Relaxed surfaces of MgBeTe2 (Pna21)

Miller indices refer to the conventional cell with roughly a = 7.2 Å, b = 8.7 Å, c = 6.8 Å. A slab's termination, or an adsorbate's site, needn't be the most stable one. Unless it was free, the lattice is the bulk crystal's, which may come from another functional.

A (010) slab (8 Be, 8 Mg and 16 Te atoms), relaxed in r2SCAN:
32
Lattice="7.0131 0 0 0 7.3409 0 0 0 29.7983" pbc="T T F"
Te 6.349 6.655 7.02
Te 2.419 4.002 7.389
Be 0.195 4.649 7.896
Mg 3.781 6.31 7.85
Te 5.928 3.21 9.324
Mg 6.974 0.614 9.388
Be 3.417 3.164 9.45
Te 2.749 0.767 9.697
Te 2.729 4.434 11.476
Mg 6.949 4.3 11.703
Be 3.468 6.803 11.671
Te 5.947 6.899 11.8
Te 2.431 0.442 13.662
Be 6.975 0.53 13.813
Mg 3.457 3.023 13.783
Te 6.242 2.891 14.014
Te 6.242 6.561 15.785
Be 6.975 4.2 15.985
Mg 3.457 6.693 16.015
Te 2.431 4.112 16.136
Te 5.947 3.229 17.999
Mg 6.949 0.63 18.095
Be 3.468 3.133 18.128
Te 2.729 0.764 18.323
Te 2.749 4.438 20.101
Be 3.417 6.835 20.348
Mg 6.974 4.285 20.411
Te 5.928 6.881 20.474
Be 0.195 0.979 21.903
Mg 3.781 2.639 21.948
Te 2.419 0.332 22.409
Te 6.349 2.985 22.778

A (010) slab (8 Be, 8 Mg and 16 Te atoms), relaxed in r2SCAN:
32
Lattice="7.0131 0 0 0 7.3409 0 0 0 29.7792" pbc="T T F"
Te 2.443 0.345 7.03
Te 6.379 3.008 7.364
Mg 3.716 2.612 7.781
Be 0.306 0.879 7.871
Te 6.234 6.595 9.291
Be 6.967 4.193 9.421
Mg 3.412 6.713 9.434
Te 2.43 4.129 9.69
Te 5.93 3.236 11.458
Mg 6.943 0.647 11.639
Be 3.459 3.127 11.684
Te 2.731 0.753 11.81
Te 2.732 4.43 13.648
Mg 6.954 4.316 13.816
Be 3.455 6.794 13.792
Te 5.923 6.895 13.99
Te 2.416 0.446 15.79
Be 6.961 0.546 15.988
Mg 3.448 3.025 15.963
Te 6.239 2.911 16.131
Te 6.238 6.588 17.969
Be 6.965 4.214 18.096
Mg 3.437 6.694 18.14
Te 2.424 4.105 18.321
Te 5.937 3.212 20.089
Mg 6.919 0.628 20.345
Be 3.461 3.148 20.358
Te 2.728 0.746 20.488
Be 3.813 6.462 21.908
Mg 0.209 4.729 21.998
Te 2.873 4.333 22.415
Te 5.949 6.996 22.749

A (110) slab (8 Be, 8 Mg and 16 Te atoms), relaxed in r2SCAN with the first 13 atoms held:
32
Lattice="7.0131 0 0 0 11.3366 0 0 0 24.8702" pbc="T T F"
Mg 3.495 5.909 10.439
Te 6.284 5.676 10.481
Mg 7.001 1.075 11.421
Te 2.777 0.996 11.644
Be 3.505 9.984 11.925
Te 5.974 9.912 12.116
Te 2.468 4.82 12.794
Be 7.011 5.02 12.754
Be 3.505 2.658 13.334
Te 5.974 2.858 13.294
Te 2.468 9.102 13.972
Be 7.011 9.03 14.163
Te 6.284 6.681 14.444
Te 2.516 0.127 7.099
Te 6.001 9.403 7.574
Be 0.272 0.035 7.826
Be 3.747 9.801 8.204
Te 2.525 4.464 8.274
Te 6.259 1.964 8.844
Mg 3.391 1.952 9.013
Be 0.409 4.056 9.11
Mg 6.963 8.387 9.966
Te 2.771 8.596 10.036
Mg 3.482 6.587 14.724
Te 2.75 2.033 15.622
Mg 3.872 10.845 15.55
Mg 6.911 1.667 15.728
Te 6.419 10.301 16.19
Mg 0.308 5.328 16.644
Be 3.875 3.739 16.943
Te 2.893 5.853 17.328
Te 6.002 3.265 17.814

A (100) slab (8 Be, 8 Mg and 16 Te atoms), relaxed in r2SCAN:
32
Lattice="7.0131 0 0 0 8.6389 0 0 0 26.8578" pbc="T T F"
Te 6.431 7.408 7.014
Te 5.983 3.432 7.322
Mg 3.886 7.537 7.815
Be 3.778 3.303 8.021
Te 2.434 5.247 8.325
Be 6.889 5.442 8.397
Mg 6.891 1.077 8.481
Te 2.721 1.264 8.712
Te 6.224 5.565 10.811
Mg 3.433 5.349 10.969
Te 5.922 0.894 11.126
Be 3.455 1.062 11.092
Be 6.938 7.534 12.118
Te 2.403 7.703 12.05
Mg 6.929 3.249 12.217
Te 2.709 3.04 12.37
Te 6.215 7.359 14.488
Mg 3.422 7.569 14.641
Be 3.432 3.215 14.74
Te 5.91 3.384 14.807
Te 2.415 5.213 15.732
Be 6.962 5.382 15.766
Mg 6.939 1.03 15.889
Te 2.718 1.246 16.047
Te 6.227 5.583 18.145
Mg 3.385 5.397 18.377
Te 5.94 0.927 18.532
Be 3.382 1.122 18.461
Be 0.271 7.622 18.837
Mg 0.38 3.218 19.042
Te 2.477 7.751 19.535
Te 2.924 3.088 19.844

A (210) slab (16 Be, 16 Mg and 32 Te atoms), relaxed in r2SCAN with the first 23 atoms held:
64
Lattice="7.0131 0 0 0 18.7726 0 0 0 27.5485" pbc="T T F"
Mg 3.495 18.387 11.431
Te 2.468 2.208 11.513
Be 7.011 2.082 11.674
Be 3.505 7.067 12.362
Te 5.974 7.271 12.383
Te 2.468 9.292 12.491
Be 7.011 9.495 12.512
Be 3.505 14.481 13.2
Te 5.974 14.355 13.361
Mg 7.001 16.949 13.443
Te 2.777 16.806 13.632
Te 6.284 2.848 13.916
Mg 3.495 3.083 13.946
Mg 7.001 5.529 14.307
Te 2.777 5.764 14.336
Te 6.284 10.578 14.62
Mg 3.495 10.436 14.81
Te 2.468 13.029 14.891
Be 7.011 12.904 15.052
Be 3.505 17.889 15.74
Te 5.974 18.092 15.761
Te 2.468 1.341 15.869
Be 7.011 1.544 15.89
Te 6.421 18.663 7.01
Te 2.887 3.059 7.46
Mg 3.894 0.533 7.73
Te 6.383 7.647 7.749
Mg 0.367 2.211 8.013
Te 2.473 10.223 8.02
Mg 3.785 7.896 8.526
Be 0.329 9.564 8.75
Te 6.014 15.162 8.823
Te 2.49 17.27 9.035
Be 6.944 17.414 9.054
Be 3.802 15.342 9.517
Be 3.492 3.631 9.753
Te 5.984 3.554 9.981
Mg 6.994 6.176 10.01
Te 2.777 5.969 10.261
Te 6.286 10.82 10.54
Mg 3.454 11.016 10.473
Mg 6.961 13.568 10.855
Te 2.774 13.726 10.962
Te 6.287 18.517 11.226
Be 3.486 6.458 16.625
Te 5.979 6.429 16.756
Mg 6.983 9.049 16.91
Te 2.777 8.845 16.993
Te 6.269 13.687 17.274
Mg 3.45 13.846 17.396
Te 2.782 16.583 17.72
Be 0.283 4.777 17.839
Mg 6.965 16.374 17.774
Te 6.258 2.63 17.998
Mg 3.409 2.568 18.226
Te 2.498 5.168 18.435
Be 3.735 10.369 18.58
Be 0.209 12.009 18.699
Te 5.985 10.099 19.276
Te 2.469 12.194 19.394
Be 3.861 17.857 19.486
Mg 0.344 0.704 19.708
Te 5.999 17.183 20.225
Te 2.923 1.008 20.476

A (320) slab (20 Be, 20 Mg and 40 Te atoms), relaxed in r2SCAN:
80
Lattice="7.0131 0 0 0 29.7864 0 0 0 23.2948" pbc="T T F"
Te 2.416 29.228 7.011
Te 6.33 26.628 7.059
Te 2.406 6.573 7.154
Te 5.902 4.495 7.279
Te 6.317 18.86 7.251
Te 2.805 22.072 7.326
Te 5.902 11.592 7.442
Te 2.826 14.304 7.515
Mg 3.733 26.981 7.794
Be 0.277 28.648 7.818
Be 0.157 6.396 7.884
Mg 3.776 19.578 7.864
Mg 0.282 21.29 7.934
Be 3.645 4.749 7.965
Be 3.683 12.165 8.011
Mg 0.167 13.926 7.957
Te 2.394 10.535 9.194
Te 6.213 8.096 9.285
Te 6.222 0.31 9.446
Mg 3.396 0.52 9.352
Mg 6.9 3.057 9.428
Mg 3.406 7.917 9.36
Be 6.916 10.505 9.374
Be 6.945 17.97 9.441
Te 2.427 17.742 9.454
Be 3.421 22.903 9.541
Mg 6.939 25.453 9.49
Te 2.701 3.244 9.573
Be 3.446 15.484 9.577
Te 5.929 15.713 9.634
Te 5.916 22.852 9.733
Te 2.722 25.29 9.756
Mg 3.411 11.679 11.531
Te 6.226 19.238 11.484
Te 2.414 21.726 11.474
Mg 6.926 6.769 11.638
Te 6.216 11.477 11.574
Be 6.944 21.617 11.592
Te 2.421 28.866 11.568
Be 6.949 29.052 11.584
Be 3.437 4.271 11.703
Te 2.709 14.411 11.72
Mg 3.419 19.119 11.656
Be 3.443 26.622 11.711
Te 5.927 26.808 11.727
Te 5.92 4.162 11.821
Te 2.72 6.65 11.811
Mg 6.917 14.209 11.764
Te 6.228 0.598 13.539
Te 2.41 3.037 13.562
Te 2.422 10.175 13.661
Be 6.953 10.405 13.718
Te 6.207 22.645 13.722
Mg 3.432 0.435 13.805
Be 6.928 2.985 13.754
Te 5.934 8.146 13.841
Te 2.715 25.578 13.848
Be 3.438 7.918 13.854
Be 3.409 15.383 13.92
Mg 6.913 17.971 13.934
Mg 3.394 22.831 13.866
Mg 6.903 25.368 13.943
Te 2.707 17.792 14.01
Te 5.9 15.353 14.101
Mg 3.673 11.962 15.337
Be 0.176 13.724 15.284
Be 0.139 21.14 15.33
Mg 3.789 4.598 15.361
Mg 0.269 6.31 15.43
Be 3.664 19.492 15.411
Be 3.784 27.027 15.476
Mg 0.226 28.694 15.5
Te 6.333 11.584 15.78
Te 2.396 14.296 15.853
Te 6.312 3.816 15.969
Te 2.811 7.028 16.044
Te 2.396 21.393 16.015
Te 5.912 19.315 16.141
Te 2.824 29.046 16.236
Te 5.922 26.447 16.284

A (120) slab (12 Be, 12 Mg and 24 Te atoms), relaxed in r2SCAN:
48
Lattice="7.0131 0 0 0 17.0348 0 0 0 23.4698" pbc="T T F"
Te 2.444 16.95 6.971
Te 2.859 4.483 7.142
Te 2.464 12.481 7.317
Te 2.895 8.515 7.444
Mg 0.348 4.213 8.01
Mg 0.272 8.549 7.963
Be 0.267 12.737 8.016
Be 0.365 16.895 7.97
Mg 3.364 2.07 8.439
Te 6.209 14.843 8.425
Te 5.912 10.849 8.543
Mg 3.332 14.821 8.499
Be 3.37 6.397 8.586
Be 3.354 10.62 8.624
Te 6.202 1.817 8.756
Te 5.896 6.363 8.884
Te 2.387 6.25 10.872
Te 2.697 10.777 11.026
Te 2.411 1.816 11.106
Be 6.948 1.989 11.144
Be 6.932 6.232 11.132
Mg 6.914 10.59 11.178
Mg 6.928 14.88 11.178
Te 2.717 14.869 11.278
Te 6.223 4.112 12.192
Mg 3.422 4.101 12.292
Mg 3.408 8.391 12.292
Be 3.425 12.748 12.338
Be 3.442 16.991 12.326
Te 5.918 0.13 12.364
Te 6.203 8.203 12.443
Te 5.893 12.73 12.598
Te 2.389 12.618 14.586
Te 2.696 0.129 14.714
Be 6.861 8.36 14.846
Te 2.405 8.132 14.927
Be 6.877 12.583 14.884
Te 2.702 4.137 15.044
Mg 6.839 4.16 14.97
Mg 6.87 16.91 15.031
Be 3.871 2.086 15.5
Be 3.774 6.243 15.453
Mg 3.779 10.432 15.507
Mg 3.854 14.768 15.46
Te 6.401 10.466 16.026
Te 5.97 6.5 16.152
Te 6.366 14.498 16.328
Te 5.951 2.031 16.499

A (110) slab (16 Be, 16 Mg and 32 Te atoms), relaxed in r2SCAN:
64
Lattice="7.0131 0 0 0 22.6732 0 0 0 26.088" pbc="T T F"
Te 2.438 0.083 7.084
Te 5.922 20.719 7.557
Be 0.201 0.006 7.839
Te 2.44 4.418 8.205
Te 2.404 15.683 8.215
Be 3.671 21.11 8.211
Te 6.322 13.146 8.755
Te 6.201 1.917 8.904
Mg 3.331 1.925 8.97
Be 0.358 4.006 9.117
Be 0.27 15.271 9.134
Mg 3.723 13.624 9.415
Te 2.855 8.65 9.85
Mg 6.911 19.681 9.926
Te 2.707 19.916 10.058
Mg 3.359 5.94 10.322
Mg 3.396 17.192 10.297
Te 6.202 5.616 10.484
Te 6.218 16.993 10.479
Mg 0.319 8.139 10.56
Mg 6.932 12.435 11.36
Mg 6.938 1.048 11.511
Te 2.726 1.008 11.604
Te 2.72 12.294 11.645
Be 3.436 9.878 11.862
Be 3.439 21.333 11.966
Te 5.929 9.917 12.099
Te 5.914 21.196 12.07
Te 2.408 16.164 12.732
Te 2.421 4.846 12.769
Be 6.954 5.011 12.792
Be 6.937 16.353 12.785
Be 3.43 2.661 13.303
Be 3.448 14.003 13.296
Te 5.927 14.168 13.319
Te 5.915 2.85 13.356
Te 2.423 9.097 13.989
Te 2.407 20.491 14.018
Be 6.946 20.354 14.122
Be 6.943 9.136 14.226
Te 6.227 6.72 14.443
Te 6.233 18.006 14.484
Mg 3.431 17.966 14.577
Mg 3.425 6.579 14.728
Mg 3.825 10.875 15.528
Te 2.711 2.021 15.609
Te 2.695 13.398 15.604
Mg 6.902 1.822 15.791
Mg 6.866 13.074 15.766
Te 6.214 21.771 16.03
Te 6.362 10.364 16.238
Mg 3.404 22.006 16.162
Mg 0.216 5.39 16.673
Be 3.776 3.743 16.954
Be 3.864 15.008 16.971
Mg 6.837 17.089 17.118
Te 2.695 17.097 17.184
Te 2.815 5.868 17.333
Te 5.91 3.331 17.873
Te 5.947 14.596 17.883
Be 0.164 20.577 17.877
Be 3.708 19.008 18.249
Te 2.415 20.968 18.532
Te 5.944 18.931 19.004

A (210) slab (32 Be, 32 Mg and 64 Te atoms), relaxed in r2SCAN:
128
Lattice="7.0131 0 0 0 37.5452 0 0 0 28.2522" pbc="T T F"
Te 6.36 37.451 7.022
Te 2.826 3.068 7.488
Mg 3.835 0.543 7.749
Te 6.319 7.618 7.765
Te 6.381 26.396 7.759
Mg 0.307 2.22 8.036
Te 2.408 10.191 8.014
Te 2.444 28.991 8.015
Mg 3.805 26.7 8.543
Mg 3.725 7.874 8.556
Be 0.272 9.531 8.764
Te 5.916 15.182 8.841
Be 0.307 28.315 8.758
Te 5.951 33.943 8.807
Te 2.422 17.253 8.955
Te 2.429 36.047 9.045
Be 6.883 36.194 9.058
Be 3.747 34.121 9.529
Be 3.661 15.351 9.563
Be 0.174 16.998 9.667
Be 3.43 3.629 9.784
Te 5.95 22.221 9.78
Te 5.921 3.549 10.009
Mg 6.938 6.166 10.033
Mg 6.874 24.819 9.994
Te 2.718 5.961 10.31
Te 2.705 24.782 10.261
Be 3.743 22.629 10.399
Mg 3.402 11.005 10.453
Te 6.249 29.593 10.524
Mg 3.424 29.824 10.451
Te 6.226 10.781 10.558
Mg 6.917 13.512 10.809
Mg 6.927 32.335 10.808
Te 2.713 13.681 11.003
Te 2.728 32.509 10.984
Te 6.219 37.285 11.235
Mg 3.44 18.348 11.287
Te 6.247 18.524 11.262
Te 2.409 2.203 11.539
Te 2.426 20.963 11.465
Mg 3.422 37.152 11.452
Be 6.945 20.919 11.578
Be 6.941 2.074 11.7
Te 5.928 26.053 12.348
Be 3.443 7.058 12.417
Te 5.919 7.268 12.402
Be 3.454 25.89 12.375
Te 2.418 9.301 12.479
Te 2.427 28.12 12.473
Be 6.961 28.281 12.512
Be 6.956 9.496 12.569
Be 3.459 14.467 13.243
Be 3.467 33.241 13.245
Te 5.934 14.334 13.303
Te 5.936 33.111 13.312
Mg 6.942 35.707 13.436
Mg 6.956 16.929 13.473
Te 2.742 16.816 13.574
Te 2.722 35.568 13.64
Te 6.224 2.838 13.941
Te 6.227 21.627 13.855
Mg 3.438 21.845 13.933
Mg 3.43 3.079 13.979
Mg 6.944 5.54 14.319
Mg 6.937 24.305 14.273
Te 2.718 24.546 14.311
Te 2.721 5.758 14.397
Te 6.229 29.362 14.613
Te 6.248 10.569 14.678
Mg 3.45 10.455 14.779
Mg 3.436 29.223 14.816
Te 2.427 13.05 14.949
Te 2.43 31.818 14.94
Be 6.966 12.918 15.01
Be 6.974 31.689 15.007
Be 3.449 17.888 15.683
Be 3.454 36.649 15.74
Te 5.925 18.083 15.774
Te 2.412 20.117 15.85
Be 6.949 20.327 15.835
Te 5.934 36.81 15.779
Te 2.422 1.331 15.904
Be 6.96 1.494 15.877
Be 3.434 25.31 16.552
Be 3.438 6.465 16.675
Te 5.915 25.182 16.713
Te 5.933 6.421 16.787
Mg 6.929 27.777 16.8
Te 2.74 8.86 16.99
Mg 6.947 9.036 16.965
Te 2.712 27.645 17.017
Te 6.22 13.703 17.25
Te 6.235 32.42 17.268
Mg 3.41 13.873 17.443
Mg 3.42 32.594 17.444
Te 2.72 16.603 17.695
Te 2.742 35.337 17.729
Mg 6.908 16.379 17.799
Mg 6.931 35.106 17.802
Be 0.236 4.755 17.853
Te 6.224 21.423 17.942
Te 6.212 2.602 17.991
Mg 3.431 21.219 18.219
Te 2.414 23.835 18.243
Mg 3.368 2.566 18.258
Te 2.444 5.163 18.472
Be 6.936 23.756 18.469
Be 3.681 10.386 18.585
Be 0.154 12.033 18.69
Be 0.241 30.808 18.723
Be 3.376 28.735 19.194
Te 5.935 28.883 19.207
Te 5.929 10.132 19.297
Te 2.409 12.203 19.411
Te 2.445 30.986 19.445
Be 3.778 17.854 19.488
Be 3.814 36.615 19.494
Mg 0.299 0.685 19.709
Mg 0.219 19.511 19.696
Te 5.915 17.193 20.239
Mg 3.813 25.164 20.216
Te 5.95 35.939 20.237
Te 2.874 0.988 20.493
Te 2.813 19.766 20.487
Mg 0.328 26.842 20.503
Te 6.333 24.316 20.764
Te 2.854 27.479 21.231
